Relaxed structures from a DFT study of these cases:
- the reaction O-H* + Hf(NMe2)4 → O-Hf(NMe2)3* + HNMe2 (Hf(NMe2)4 = tetrakis(dimethylamido)hafnium) at a full inhibitor layer of trimethoxy(propyl)silane (bound by Si(nPr)(OMe)3 + H* → SiC5H13O2* + CH4O; 2.8 per nm²), less one molecule per cell, on amorphous SiO2 with 4.1 OH per nm²
- tetrakis(dimethylamido)hafnium adsorbed on a full inhibitor layer of trimethoxy(propyl)silane (bound by Si(nPr)(OMe)3 + H* → SiC5H13O2* + CH4O; 2.8 per nm²), less one molecule per cell, on amorphous SiO2 with 4.1 OH per nm²
- the reaction O-[C5H13O2Si]* + Hf(NMe2)4 → O-Hf(NMe2)3* + [C5H13O2Si]NMe2 (Hf(NMe2)4 = tetrakis(dimethylamido)hafnium) at a full inhibitor layer of trimethoxy(propyl)silane (bound by Si(nPr)(OMe)3 + H* → SiC5H13O2* + CH4O; 2.8 per nm²), less one molecule per cell, on amorphous SiO2 with 4.1 OH per nm²
- the reaction O-H* + Hf(NMe2)4 → O-Hf(NMe2)3* + HNMe2 (Hf(NMe2)4 = tetrakis(dimethylamido)hafnium) at a full inhibitor layer of trimethoxy(propyl)silane (bound by Si(nPr)(OMe)3 + H* → SiC5H13O2* + CH4O; 2.8 per nm²) on amorphous SiO2 with 4.1 OH per nm²
- tetrakis(dimethylamido)hafnium adsorbed on a full inhibitor layer of trimethoxy(propyl)silane (bound by Si(nPr)(OMe)3 + H* → SiC5H13O2* + CH4O; 2.8 per nm²) on amorphous SiO2 with 4.1 OH per nm²
- the reaction O-[C5H13O2Si]* + Hf(NMe2)4 → O-Hf(NMe2)3* + [C5H13O2Si]NMe2 (Hf(NMe2)4 = tetrakis(dimethylamido)hafnium) at a full inhibitor layer of trimethoxy(propyl)silane (bound by Si(nPr)(OMe)3 + H* → SiC5H13O2* + CH4O; 2.8 per nm²) on amorphous SiO2 with 4.1 OH per nm²

They can include metastable forms and reference structures, such as a clean host or a free molecule. Learned potentials proposed many of the starting structures, and made any amorphous part.

A slab (C28H84HfN4O68Si33), relaxed in r2SCAN+rVV10 with the first 34 atoms held:
218
Lattice="12.0481 0 0 -0.1842 12.0409 0 0 0 35" pbc="T T F"
H 6.495 8.504 6
H 1.397 2.37 6.221
H 5.891 4.253 6.189
H 11.44 11.547 6.236
O 0.269 11.591 6.618
O 0.771 2.226 6.933
O 8.161 3.645 7.092
H 10.633 4.226 7.212
Si 6.606 3.958 7.436
Si 6.571 8.685 7.449
Si 0.771 0.764 7.654
O 7.192 10.182 7.743
H 2.94 4.14 7.884
Si 9.444 3.98 8.027
O 5.941 2.668 8.147
O 7.549 7.546 8.092
O 5.076 8.57 8.086
O 2.237 0.405 8.21
O 6.488 5.182 8.481
O 9.145 0.083 8.704
O 11.695 0.874 8.784
O 9.067 5.368 8.81
O 3.884 10.753 8.875
O 9.703 2.679 8.951
Si 7.654 6.183 8.968
Si 7.948 10.878 9.001
Si 3.326 0.06 9.346
Si 10.2 1.178 9.301
Si 4.285 9.267 9.312
O 8.806 9.659 9.647
O 2.968 8.441 9.835
O 6.863 11.426 10.101
O 5.329 9.28 10.562
O 2.308 11.819 10.685
Si 3.014 4.302 9.328
O 3.037 5.898 9.461
O 4.47 1.16 9.66
Si 5.358 2.513 9.658
O 4.372 3.737 9.993
O 1.79 3.619 10.146
O 7.31 6.464 10.516
Si 2.858 7.023 10.574
O 6.537 2.622 10.767
O 10.35 1.107 10.906
Si 9.187 9.477 11.221
O 1.411 6.779 11.271
O 10.655 10.051 11.499
O 11.736 3.287 11.571
O 4.13 7.04 11.595
O 9.038 3.179 11.736
Si 1.303 3.33 11.665
O 9.019 7.962 11.735
Si 7.106 11.487 11.715
Si 10.448 2.376 11.923
Si 4.992 8.396 11.921
Si 7.603 2.452 11.972
Si 7.687 7.058 11.965
Si 1.983 0.307 12.116
O 7.932 0.872 12.065
O 8.157 10.347 12.102
O 1.975 1.94 12.202
O 0.295 11.859 12.349
O 6.419 7.937 12.524
O 1.733 4.581 12.643
Si 1.187 6.121 12.741
Si 11.381 10.659 12.808
O 5.877 11.288 12.757
O 4.018 9.263 12.88
O 8.011 5.891 13.01
O 2.726 11.622 13.229
O 0.207 9.4 13.334
O 10.706 1.856 13.422
O 7.058 2.848 13.443
O 11.734 6.096 13.356
O 1.932 7.216 13.704
Si 3.342 10.296 13.928
O 10.334 11.313 13.877
Si 1.116 8.507 14.326
Si 5.893 11.37 14.399
Si 10.226 0.76 14.505
H 4.431 3.349 14.515
H 5.313 4.891 14.462
Si 8.562 5.644 14.519
O 9.25 4.169 14.575
O 6.136 0.863 14.847
Si 7.311 1.985 14.814
H 3.567 4.866 14.824
O 9.71 6.767 14.849
O 8.684 1.114 14.854
Si 11.293 6.499 14.89
O 2.266 9.505 14.852
O 4.476 10.805 14.941
H 1.283 2.293 14.99
C 4.515 4.343 14.966
H 4.299 7.618 14.962
H 10.026 4.075 15.139
O 7.03 10.454 15.089
H 2.543 1.065 15.291
O 0.079 7.825 15.37
H 9.75 9.355 15.395
O 7.375 5.748 15.593
C 2.002 1.911 15.724
H 6.958 6.636 15.697
O 11.051 0.947 15.868
O 11.662 5.273 15.887
O 6.111 8.033 15.865
H 2.719 2.699 15.956
C 4.736 7.665 15.96
O 7.084 2.897 16.106
O 4.766 4.267 16.366
H 4.681 6.676 16.414
Si 6.849 9.417 16.356
C 9.561 9.487 16.459
H 4.172 8.379 16.562
H 9.581 10.554 16.69
O 0.284 11.025 16.674
O 8.312 8.909 16.824
O 1.355 1.543 16.933
Si 0.074 0.539 17.027
H 2.2 6.667 16.984
H 10.343 8.98 17.022
Si 5.89 3.361 17.131
H 4.749 1.181 17.18
H 9.227 2.906 17.447
H 0.871 9.191 17.362
H 2.144 10.432 17.391
H 1.775 4.135 17.499
H 8.996 4.662 17.5
Si 11.72 5.227 17.543
H 4.862 10.32 17.499
C 1.078 10.243 17.558
H 8.932 0.261 17.764
C 5.914 10.172 17.766
C 5.116 1.885 17.937
H 3.384 5.804 17.935
H 7.179 6.143 17.93
H 6.309 11.179 17.941
C 9.466 3.813 18.004
C 2.357 6.176 17.954
O 11.004 6.638 17.953
O 10.882 3.951 18.092
C 1.41 4.979 18.096
H 3.169 2.725 18.317
O 6.525 4.215 18.357
H 5.903 1.353 18.49
C 6.547 5.601 18.637
H 5.536 6.021 18.601
H 0.843 10.452 18.607
C 11.525 0.715 18.767
H 9.33 7.443 18.81
C 9.031 0.19 18.852
H 11.22 1.757 18.899
C 3.981 2.275 18.891
H 2.875 8.047 18.936
H 5.62 8.334 18.869
H 10.438 10.782 18.929
H 3.063 0.322 19.002
H 9.05 3.736 19.011
C 6.032 9.335 19.046
H 1.409 4.619 19.132
C 10.243 6.926 19.116
C 2.205 7.193 19.077
H 1.183 7.575 19.135
H 8.099 11.523 19.214
H 8.787 1.175 19.26
H 7.091 9.183 19.277
C 10.247 11.805 19.273
H 0.382 0.609 19.377
H 4.335 3.047 19.584
H 6.945 5.728 19.647
C 3.431 1.096 19.68
H 9.973 6.018 19.666
H 10.816 7.58 19.782
H 2.448 6.739 20.042
H 4.268 10.119 20.037
C 5.331 9.966 20.241
H 4.204 0.649 20.31
H 2.603 1.4 20.326
H 11.365 3.441 20.449
H 10.282 11.764 20.367
H 5.762 10.945 20.471
H 6.769 3.398 20.681
H 6.921 1.643 20.787
H 7.559 7.597 20.816
H 5.42 9.341 21.132
H 10.187 2.347 21.19
C 6.632 2.543 21.351
C 10.923 3.125 21.403
H 5.476 6.324 21.379
H 11.677 5.728 21.48
H 5.554 2.457 21.563
C 7.93 7.317 21.813
H 9.021 7.281 21.758
H 11.727 2.674 22.005
N 10.299 4.233 22.095
N 7.393 6.048 22.25
C 5.947 6.086 22.346
C 11.25 5.284 22.393
H 7.657 8.135 22.498
N 7.406 2.684 22.568
H 5.553 5.117 22.67
Hf 8.436 4.404 22.892
H 7.566 0.616 22.966
H 0.043 4.911 22.998
H 10.778 6.093 22.964
H 5.604 6.845 23.067
C 7.233 1.548 23.446
H 6.177 1.407 23.724
H 7.807 1.681 24.365
H 10.528 3.493 24.924
N 8.723 4.564 24.899
H 6.985 5.697 25.232
C 9.852 4.007 25.613
C 7.824 5.27 25.788
H 10.431 4.787 26.133
H 8.331 6.095 26.311
H 9.533 3.281 26.376
H 7.41 4.603 26.559

A slab (C28H84HfN4O68Si33), relaxed in r2SCAN+rVV10 with the first 34 atoms held:
218
Lattice="12.0481 0 0 -0.1842 12.0409 0 0 0 35" pbc="T T F"
H 6.495 8.504 6
H 1.397 2.37 6.221
H 5.891 4.253 6.189
H 11.44 11.547 6.236
O 0.269 11.591 6.618
O 0.771 2.226 6.933
O 8.161 3.645 7.092
H 10.633 4.226 7.212
Si 6.606 3.958 7.436
Si 6.571 8.685 7.449
Si 0.771 0.764 7.654
O 7.192 10.182 7.743
H 2.94 4.14 7.884
Si 9.444 3.98 8.027
O 5.941 2.668 8.147
O 7.549 7.546 8.092
O 5.076 8.57 8.086
O 2.237 0.405 8.21
O 6.488 5.182 8.481
O 9.145 0.083 8.704
O 11.695 0.874 8.784
O 9.067 5.368 8.81
O 3.884 10.753 8.875
O 9.703 2.679 8.951
Si 7.654 6.183 8.968
Si 7.948 10.878 9.001
Si 3.326 0.06 9.346
Si 10.2 1.178 9.301
Si 4.285 9.267 9.312
O 8.806 9.659 9.647
O 2.968 8.441 9.835
O 6.863 11.426 10.101
O 5.329 9.28 10.562
O 2.308 11.819 10.685
Si 3.014 4.305 9.327
O 3.033 5.899 9.467
O 4.469 1.161 9.659
Si 5.357 2.513 9.657
O 4.372 3.737 9.993
O 1.787 3.618 10.135
O 7.319 6.464 10.519
Si 2.852 7.025 10.58
O 6.542 2.621 10.761
O 10.356 1.104 10.907
Si 9.192 9.485 11.22
O 1.403 6.776 11.276
O 10.655 10.073 11.5
O 11.738 3.291 11.569
O 4.125 7.044 11.6
O 9.038 3.184 11.746
Si 1.31 3.334 11.658
O 9.028 7.969 11.73
Si 7.108 11.487 11.716
Si 10.451 2.376 11.909
Si 4.99 8.399 11.921
O 7.948 0.872 12.049
Si 7.599 2.447 11.973
Si 7.694 7.069 11.967
Si 1.99 0.313 12.117
O 8.157 10.346 12.103
O 1.981 1.945 12.194
O 0.299 11.873 12.353
O 6.42 7.941 12.521
O 1.747 4.58 12.634
Si 1.191 6.117 12.751
Si 11.378 10.677 12.813
O 5.887 11.297 12.766
O 4.018 9.276 12.871
O 8.03 5.919 13.025
O 2.732 11.638 13.233
O 0.188 9.411 13.346
O 10.689 1.913 13.435
O 7.034 2.824 13.436
O 11.752 6.052 13.399
O 1.928 7.229 13.697
Si 3.344 10.306 13.926
O 10.333 11.353 13.869
H 10.027 3.918 14.274
Si 1.11 8.515 14.327
H 5.387 4.888 14.44
Si 5.902 11.36 14.411
Si 10.224 0.79 14.517
H 4.415 3.399 14.493
Si 8.57 5.644 14.537
O 9.179 4.144 14.665
Si 7.298 1.989 14.824
H 3.637 4.969 14.762
O 2.265 9.513 14.838
O 6.144 0.848 14.874
O 8.68 1.129 14.857
H 1.143 2.399 14.916
C 4.548 4.393 14.933
Si 11.326 6.478 14.942
O 9.742 6.738 14.866
H 4.365 7.729 14.944
O 4.48 10.799 14.943
O 7.031 10.427 15.091
H 2.582 1.396 15.251
O 0.091 7.832 15.383
H 9.738 9.315 15.361
O 7.388 5.735 15.612
C 1.915 2.165 15.657
H 6.98 6.618 15.764
O 11.057 0.981 15.869
H 2.497 3.065 15.852
O 11.747 5.283 15.94
C 4.74 7.727 15.969
O 6.136 8.023 15.974
O 7.056 2.913 16.101
O 4.762 4.32 16.338
H 4.602 6.731 16.388
Si 6.88 9.428 16.396
C 9.598 9.477 16.428
H 4.176 8.455 16.557
H 9.656 10.548 16.633
O 0.436 11.176 16.627
O 1.338 1.744 16.885
O 8.35 8.942 16.859
Si 0.131 0.657 17.009
H 9.481 2.798 17.045
H 10.388 8.962 16.971
Si 5.876 3.416 17.123
H 2.283 6.538 17.066
H 4.639 1.286 17.224
H 9.02 4.485 17.31
H 1.212 9.399 17.27
H 2.358 10.755 17.304
H 4.928 10.444 17.5
C 1.318 10.461 17.483
Si 11.685 5.196 17.589
H 9.06 0.188 17.789
C 9.513 3.621 17.757
H 1.733 4.124 17.783
C 5.967 10.245 17.783
H 6.416 11.234 17.934
C 5.087 1.964 17.961
O 10.873 6.575 17.951
O 10.87 3.894 18.107
C 2.293 6.198 18.11
H 5.769 6.202 18.096
H 7.536 6.077 18.165
O 6.515 4.281 18.335
C 1.336 5.016 18.279
H 3.317 5.858 18.302
H 5.875 1.39 18.466
H 3.222 2.918 18.451
H 1.079 10.624 18.539
C 6.602 5.671 18.563
H 8.965 3.342 18.658
C 11.617 0.754 18.768
H 0.965 7.761 18.815
C 9.173 0.045 18.868
H 2.68 8.175 18.942
H 10.681 10.755 18.856
H 11.247 1.766 18.956
C 4.038 2.422 18.98
C 1.956 7.36 19.035
H 9.51 7.628 19.045
H 5.499 8.492 18.964
C 6.016 9.45 19.094
H 3.036 0.515 19.183
C 10.252 6.841 19.198
H 8.303 11.296 19.179
C 10.423 11.745 19.25
H 0.496 0.682 19.349
H 8.858 0.975 19.348
H 1.259 4.744 19.339
H 7.055 9.196 19.333
H 4.486 3.174 19.637
H 6.558 5.833 19.642
H 9.749 5.951 19.591
C 3.467 1.291 19.822
H 10.988 7.181 19.934
H 1.962 7.034 20.078
H 4.338 10.431 20.052
H 7.266 2.582 20.18
C 5.391 10.217 20.251
H 10.482 11.659 20.34
H 4.244 0.824 20.432
H 4.345 6.655 20.399
H 5.897 11.177 20.392
H 2.682 1.65 20.493
H 9.529 3.63 20.699
H 3.389 4.473 21.089
H 7.972 6.811 21.187
H 5.451 9.666 21.191
C 7.13 2.545 21.27
C 4.668 6.781 21.444
H 5.556 7.418 21.439
H 6.05 2.581 21.455
H 7.496 1.57 21.629
C 9.238 3.589 21.759
N 7.803 3.642 21.937
H 3.868 7.335 21.963
H 9.392 7.432 22.035
H 7.891 8.381 22
C 3.774 4.668 22.102
N 4.949 5.513 22.076
C 8.294 7.358 22.083
H 9.661 2.659 22.17
H 9.719 4.427 22.269
H 3.995 3.7 22.563
H 2.954 5.129 22.677
Hf 6.728 5.023 22.973
N 7.848 6.687 23.287
C 8.287 7.361 24.486
H 9.385 7.42 24.54
H 7.906 8.392 24.537
H 7.494 2.443 24.664
N 6.286 4.148 24.747
H 4.936 5.719 25.122
C 6.758 2.908 25.322
H 7.938 6.826 25.371
H 5.935 2.193 25.476
C 5.301 4.799 25.59
H 4.429 4.154 25.773
H 7.23 3.071 26.302
H 5.719 5.07 26.571

A slab (C28H84HfN4O68Si33), relaxed in r2SCAN+rVV10 with the first 34 atoms held:
218
Lattice="12.0481 0 0 -0.1842 12.0409 0 0 0 35" pbc="T T F"
H 6.495 8.504 6
H 1.397 2.37 6.221
H 5.891 4.253 6.189
H 11.44 11.547 6.236
O 0.269 11.591 6.618
O 0.771 2.226 6.933
O 8.161 3.645 7.092
H 10.633 4.226 7.212
Si 6.606 3.958 7.436
Si 6.571 8.685 7.449
Si 0.771 0.764 7.654
O 7.192 10.182 7.743
H 2.94 4.14 7.884
Si 9.444 3.98 8.027
O 5.941 2.668 8.147
O 7.549 7.546 8.092
O 5.076 8.57 8.086
O 2.237 0.405 8.21
O 6.488 5.182 8.481
O 9.145 0.083 8.704
O 11.695 0.874 8.784
O 9.067 5.368 8.81
O 3.884 10.753 8.875
O 9.703 2.679 8.951
Si 7.654 6.183 8.968
Si 7.948 10.878 9.001
Si 3.326 0.06 9.346
Si 10.2 1.178 9.301
Si 4.285 9.267 9.312
O 8.806 9.659 9.647
O 2.968 8.441 9.835
O 6.863 11.426 10.101
O 5.329 9.28 10.562
O 2.308 11.819 10.685
Si 3.014 4.301 9.327
O 3.034 5.896 9.461
O 4.47 1.161 9.66
Si 5.358 2.513 9.658
O 4.374 3.739 9.993
O 1.792 3.611 10.141
O 7.308 6.464 10.516
Si 2.857 7.023 10.572
O 6.535 2.62 10.77
O 10.349 1.109 10.906
Si 9.186 9.475 11.221
O 1.407 6.779 11.265
O 10.656 10.045 11.499
O 11.735 3.293 11.563
O 4.128 7.04 11.594
O 9.033 3.183 11.733
Si 1.303 3.328 11.661
O 9.017 7.959 11.739
Si 7.105 11.488 11.716
Si 10.446 2.384 11.916
Si 4.989 8.396 11.921
Si 7.601 2.452 11.975
Si 7.684 7.056 11.966
Si 1.984 0.304 12.118
O 7.933 0.873 12.066
O 8.156 10.346 12.102
O 1.969 1.937 12.205
O 0.297 11.851 12.347
O 6.416 7.935 12.526
O 1.74 4.579 12.635
Si 1.191 6.118 12.734
Si 11.378 10.656 12.808
O 5.877 11.291 12.76
O 4.017 9.264 12.881
O 8.006 5.887 13.012
O 2.724 11.622 13.237
O 0.196 9.397 13.35
O 10.705 1.869 13.415
O 7.052 2.847 13.445
O 11.74 6.081 13.351
O 1.936 7.216 13.692
Si 3.341 10.295 13.932
O 10.327 11.322 13.864
Si 1.116 8.498 14.327
Si 5.894 11.373 14.403
Si 10.227 0.769 14.495
H 5.268 4.887 14.499
Si 8.555 5.636 14.521
H 4.386 3.344 14.586
O 9.228 4.154 14.579
Si 7.311 1.99 14.82
O 9.717 6.745 14.847
O 6.137 0.865 14.856
O 8.688 1.122 14.858
H 3.532 4.865 14.908
Si 11.3 6.475 14.887
O 2.266 9.499 14.853
O 4.479 10.801 14.946
C 4.483 4.342 15.028
H 4.327 7.68 15.005
H 1.426 2.323 15.12
H 10.008 4.054 15.138
O 7.037 10.463 15.089
H 9.715 9.229 15.248
O 0.09 7.799 15.37
H 2.51 0.948 15.467
O 7.37 5.753 15.597
H 6.966 6.645 15.715
O 11.076 0.955 15.841
C 2.056 1.852 15.885
O 11.663 5.24 15.876
O 6.139 8.055 15.928
C 4.756 7.717 16.008
O 7.084 2.901 16.115
H 2.852 2.545 16.16
C 9.598 9.469 16.303
O 4.773 4.276 16.42
Si 6.897 9.443 16.374
H 9.631 10.552 16.424
H 4.676 6.729 16.461
H 4.201 8.445 16.605
O 0.317 11.045 16.668
O 8.373 8.939 16.803
H 10.412 9.016 16.865
Si 0.039 0.534 17.047
H 2.198 6.714 17.014
O 1.303 1.562 17.057
H 4.759 1.19 17.206
Si 5.907 3.363 17.161
H 1.823 4.171 17.444
H 0.815 9.194 17.384
H 2.135 10.385 17.426
H 9 4.584 17.53
Si 11.733 5.202 17.533
H 9.254 2.831 17.555
C 1.06 10.24 17.575
H 5.004 10.498 17.561
C 6.033 10.22 17.816
O 11.011 6.615 17.926
C 5.145 1.879 17.968
H 3.384 5.864 17.978
H 7.224 6.136 17.954
C 2.346 6.207 17.977
H 9.295 0.055 18.05
C 9.494 3.767 18.064
O 10.911 3.927 18.107
C 1.433 4.98 18.072
H 6.544 11.163 18.05
H 3.223 2.753 18.416
O 6.555 4.213 18.384
H 5.94 1.333 18.494
H 5.573 6.026 18.608
H 0.814 10.468 18.619
C 11.27 0.646 18.7
C 6.581 5.601 18.657
H 10.051 10.782 18.721
H 9.35 7.435 18.791
H 5.584 8.344 18.8
H 11.049 1.705 18.864
C 9.815 11.843 18.853
H 3.08 0.314 18.99
C 4.032 2.254 18.955
H 2.804 8.06 19.023
C 6.058 9.302 19.045
H 9.105 3.732 19.085
H 1.446 4.582 19.093
C 10.267 6.925 19.094
C 2.139 7.196 19.116
H 1.111 7.567 19.139
H 7.101 9.066 19.285
H 11.995 0.379 19.479
C 3.461 1.054 19.698
H 4.416 2.984 19.677
H 6.971 5.731 19.67
H 10.009 6.027 19.668
H 10.849 7.594 19.737
H 2.344 6.722 20.08
H 4.319 10.112 20.055
C 9.311 0.002 20.197
H 4.227 0.572 20.311
H 9.002 1.042 20.332
C 5.371 9.903 20.264
H 8.237 11.413 20.287
H 2.635 1.346 20.352
H 11.695 3.494 20.47
H 5.84 10.848 20.551
H 6.801 1.739 20.769
H 6.615 3.49 20.791
H 7.641 7.64 20.803
H 9.799 11.79 21.023
H 5.419 9.227 21.122
H 10.614 2.38 21.314
C 6.65 2.605 21.432
H 11.882 5.881 21.418
C 11.287 3.227 21.454
H 5.649 6.25 21.543
H 9.177 7.397 21.647
C 8.092 7.383 21.773
H 5.66 2.479 21.901
H 0.08 2.895 22.084
N 10.579 4.333 22.062
N 7.648 6.093 22.245
C 11.457 5.451 22.338
N 7.705 2.709 22.419
C 6.215 6.066 22.47
H 7.825 8.188 22.476
H 7.992 0.629 22.658
Hf 8.699 4.441 22.823
H 5.897 5.088 22.852
H 10.92 6.255 22.857
H 0.251 5.157 22.983
H 5.902 6.826 23.202
C 7.777 1.528 23.254
H 6.832 1.347 23.79
H 8.568 1.631 24.002
H 10.711 3.363 24.814
N 8.977 4.546 24.84
H 7.319 5.776 25.224
C 10.066 3.886 25.526
C 8.133 5.279 25.758
H 10.693 4.603 26.079
H 9.701 3.146 26.256
H 8.696 6.055 26.299
H 7.684 4.618 26.515

A slab (C20H60O68Si33), relaxed in r2SCAN+rVV10 with the first 34 atoms held:
181
Lattice="12.0481 0 0 -0.1842 12.0409 0 0 0 30" pbc="T T F"
H 6.495 8.504 6
H 1.397 2.37 6.221
H 5.891 4.253 6.189
H 11.44 11.547 6.235
O 0.269 11.591 6.618
O 0.771 2.226 6.933
O 8.161 3.645 7.092
H 10.633 4.226 7.212
Si 6.606 3.958 7.436
Si 6.571 8.685 7.449
Si 0.771 0.764 7.654
O 7.192 10.182 7.744
H 2.94 4.14 7.884
Si 9.444 3.98 8.027
O 5.941 2.668 8.148
O 7.549 7.546 8.092
O 5.076 8.57 8.086
O 2.237 0.405 8.21
O 6.488 5.182 8.481
O 9.145 0.083 8.704
O 11.695 0.874 8.784
O 9.067 5.368 8.81
O 3.884 10.753 8.875
O 9.703 2.679 8.951
Si 7.654 6.183 8.968
Si 7.948 10.878 9.001
Si 3.326 0.06 9.346
Si 10.2 1.178 9.301
Si 4.285 9.267 9.312
O 8.806 9.659 9.647
O 2.968 8.441 9.835
O 6.863 11.426 10.101
O 5.329 9.28 10.562
O 2.308 11.819 10.685
Si 3.013 4.302 9.327
O 3.036 5.898 9.462
O 4.47 1.161 9.659
Si 5.357 2.513 9.658
O 4.372 3.738 9.992
O 1.789 3.617 10.141
O 7.308 6.464 10.516
Si 2.856 7.023 10.575
O 6.535 2.622 10.769
O 10.351 1.108 10.905
Si 9.186 9.475 11.221
O 1.408 6.777 11.27
O 10.654 10.046 11.502
O 11.735 3.292 11.569
O 4.127 7.042 11.597
O 9.036 3.18 11.735
Si 1.302 3.33 11.661
O 9.014 7.96 11.736
Si 7.106 11.485 11.717
Si 10.448 2.379 11.92
Si 4.988 8.399 11.92
Si 7.603 2.451 11.972
Si 7.682 7.058 11.967
Si 1.979 0.307 12.115
O 7.934 0.871 12.059
O 8.158 10.346 12.103
O 1.971 1.939 12.198
O 0.292 11.854 12.341
O 6.414 7.938 12.525
O 1.739 4.578 12.638
Si 1.189 6.116 12.74
Si 11.381 10.655 12.809
O 5.884 11.286 12.766
O 4.012 9.273 12.871
O 8.001 5.893 13.016
O 2.715 11.625 13.233
O 0.207 9.395 13.335
O 10.713 1.854 13.416
O 7.06 2.842 13.444
O 11.739 6.085 13.358
O 1.935 7.21 13.702
Si 3.336 10.299 13.926
O 10.342 11.311 13.883
Si 1.117 8.499 14.324
H 5.339 4.847 14.446
Si 5.891 11.37 14.41
Si 10.232 0.762 14.503
H 4.458 3.305 14.516
O 9.263 4.154 14.54
Si 8.568 5.628 14.516
O 8.687 1.103 14.844
Si 7.318 1.981 14.816
H 3.592 4.826 14.802
H 4.411 7.663 14.813
O 2.267 9.498 14.849
O 6.138 0.864 14.854
Si 11.299 6.484 14.894
O 9.716 6.751 14.851
O 4.469 10.81 14.939
H 1.317 2.398 15.025
C 4.54 4.305 14.954
H 10.037 4.052 15.105
O 7.015 10.453 15.118
H 2.494 1.086 15.306
H 9.649 9.286 15.341
O 0.086 7.811 15.37
O 7.397 5.711 15.608
H 6.993 6.6 15.743
C 2.008 1.959 15.754
C 4.77 7.665 15.843
O 11.053 0.969 15.865
O 11.668 5.255 15.888
O 6.155 8.008 15.877
H 2.775 2.694 16
O 7.11 2.89 16.112
H 4.658 6.661 16.251
O 4.786 4.247 16.355
H 4.171 8.365 16.428
Si 6.839 9.415 16.387
C 9.553 9.47 16.41
H 9.646 10.541 16.593
O 0.333 11.084 16.642
H 2.218 6.65 16.901
H 10.35 8.944 16.932
O 8.309 8.979 16.901
Si 0.08 0.578 17.028
O 1.334 1.616 16.956
Si 5.917 3.362 17.137
H 4.766 1.196 17.19
H 9.428 2.804 17.268
H 0.893 9.237 17.312
H 9.06 4.536 17.372
H 2.179 10.462 17.368
H 1.812 4.149 17.53
Si 11.745 5.214 17.543
C 1.111 10.283 17.523
H 4.809 10.311 17.458
H 8.948 0.171 17.722
C 5.837 10.114 17.779
C 9.546 3.699 17.881
H 3.407 5.863 17.911
C 2.373 6.215 17.896
O 10.999 6.619 17.936
C 5.157 1.883 17.951
H 5.788 6.143 17.974
H 6.249 11.094 18.042
O 10.933 3.934 18.118
C 1.443 5.013 18.093
H 7.539 6.047 18.2
H 3.25 2.779 18.408
O 6.529 4.244 18.356
H 5.953 1.334 18.473
C 6.58 5.644 18.535
H 0.869 10.48 18.573
H 5.365 8.242 18.749
C 9.04 0.056 18.806
C 11.516 0.688 18.77
H 9.04 3.545 18.834
H 2.837 8.149 18.779
H 10.506 10.718 18.838
C 4.051 2.262 18.942
H 3.057 0.342 18.951
H 11.182 1.713 18.955
C 2.186 7.29 18.96
H 1.156 7.65 18.983
H 9.587 7.677 18.957
C 5.842 9.194 19.008
H 1.453 4.696 19.142
H 8.144 11.334 19.125
C 10.345 6.918 19.159
C 10.271 11.716 19.224
H 8.744 1.007 19.257
H 6.875 8.947 19.277
H 0.375 0.578 19.376
H 6.449 5.859 19.598
H 9.858 6.032 19.579
C 3.464 1.06 19.667
H 4.448 2.974 19.673
H 11.057 7.309 19.893
H 2.427 6.895 19.951
H 4.096 10.054 19.963
C 5.131 9.804 20.207
H 4.226 0.548 20.258
H 2.656 1.356 20.342
H 10.298 11.629 20.315
H 5.625 10.727 20.52
H 5.122 9.121 21.059
